Relaxed surfaces of CuTeSe (P213)

Miller indices refer to the conventional cell with roughly a = 6.4 Å. A slab's termination, or an adsorbate's site, needn't be the most stable one. Unless it was free, the lattice is the bulk crystal's, which may come from another functional.

A (100) slab with H added as an adsorbate (8 Cu, 1 H, 8 Se and 8 Te atoms), relaxed in RPBE with the first 16 atoms held:
25
Lattice="6.5087 0 0 0 6.5087 0 0 0 25.5563" pbc="T T F"
Te 0.823 4.206 5.782
Se 2.431 0.952 5.921
Cu 3.197 3.29 6.716
Cu 0.193 0.169 6.836
Se 5.757 2.638 7.144
Te 4.05 5.876 7.18
Te 2.488 2.488 9.134
Se 0.726 5.782 9.175
Cu 6.446 3.317 9.838
Cu 3.191 6.446 9.964
Se 3.981 3.981 10.627
Te 5.742 0.767 10.668
Se 2.528 0.726 12.429
Te 0.767 4.021 12.389
Cu 3.317 3.191 13.092
Cu 0.063 0.063 13.218
Se 5.855 2.451 13.898
Te 4.089 5.723 13.9
H 0.65 5.903 15.289
Te 2.573 2.466 15.743
Cu 6.445 3.103 16.308
Cu 3.649 6.406 16.393
Se 0.962 5.569 16.748
Se 4.193 3.99 17.056
Te 5.746 0.887 17.667

A (100) slab with H added as an adsorbate (8 Cu, 1 H, 8 Se and 8 Te atoms), relaxed in RPBE with the first 16 atoms held:
25
Lattice="6.5087 0 0 0 6.5087 0 0 0 25.5563" pbc="T T F"
Te 0.823 4.206 5.782
Se 2.431 0.952 5.921
Cu 3.197 3.29 6.716
Cu 0.193 0.169 6.836
Se 5.757 2.638 7.144
Te 4.05 5.876 7.18
Te 2.488 2.488 9.134
Se 0.726 5.782 9.175
Cu 6.446 3.317 9.838
Cu 3.191 6.446 9.964
Se 3.981 3.981 10.627
Te 5.742 0.767 10.668
Se 2.528 0.726 12.429
Te 0.767 4.021 12.389
Cu 3.317 3.191 13.092
Cu 0.063 0.063 13.218
Se 5.888 2.435 13.923
Te 4.093 5.715 13.912
Te 2.625 2.411 15.757
Cu 6.507 3.005 16.337
Cu 3.779 6.413 16.405
Se 4.25 3.967 17.042
Se 1.014 5.477 17.142
Te 5.772 0.88 17.808
H 1.337 5.06 18.531

A (100) slab with H added as an adsorbate (8 Cu, 1 H, 8 Se and 8 Te atoms), relaxed in RPBE with the first 16 atoms held:
25
Lattice="6.5087 0 0 0 6.5087 0 0 0 25.5563" pbc="T T F"
Te 0.823 4.206 5.782
Se 2.431 0.952 5.921
Cu 3.197 3.29 6.716
Cu 0.193 0.169 6.836
Se 5.757 2.638 7.144
Te 4.05 5.876 7.18
Te 2.488 2.488 9.134
Se 0.726 5.782 9.175
Cu 6.446 3.317 9.838
Cu 3.191 6.446 9.964
Se 3.981 3.981 10.627
Te 5.742 0.767 10.668
Se 2.528 0.726 12.429
Te 0.767 4.021 12.389
Cu 3.317 3.191 13.092
Cu 0.063 0.063 13.218
Se 5.737 2.5 13.844
Te 4.002 5.707 13.894
H 2.686 2.791 14.793
Se 0.69 5.822 15.743
Cu 6.059 3.255 16.2
Cu 3.219 6.364 16.33
Te 2.276 2.443 16.527
Te 5.617 0.768 17.196
Se 4.04 4.178 17.379

A (100) slab (8 Cu, 8 Se and 8 Te atoms), relaxed in RPBE with the first 16 atoms held:
24
Lattice="6.5087 0 0 0 6.5087 0 0 0 25.5563" pbc="T T F"
Te 0.823 4.206 5.782
Se 2.431 0.952 5.921
Cu 3.197 3.29 6.716
Cu 0.193 0.169 6.836
Se 5.757 2.638 7.144
Te 4.05 5.876 7.18
Te 2.488 2.488 9.134
Se 0.726 5.782 9.175
Cu 6.446 3.317 9.838
Cu 3.191 6.446 9.964
Se 3.981 3.981 10.627
Te 5.742 0.767 10.668
Se 2.528 0.726 12.429
Te 0.767 4.021 12.389
Cu 3.317 3.191 13.092
Cu 0.063 0.063 13.218
Se 5.752 2.482 13.801
Te 4.048 5.716 13.844
Te 2.451 2.577 15.839
Se 0.731 5.854 15.839
Cu 6.29 3.369 16.159
Cu 3.335 6.496 16.277
Se 4.058 4.17 17.093
Te 5.701 0.915 17.23
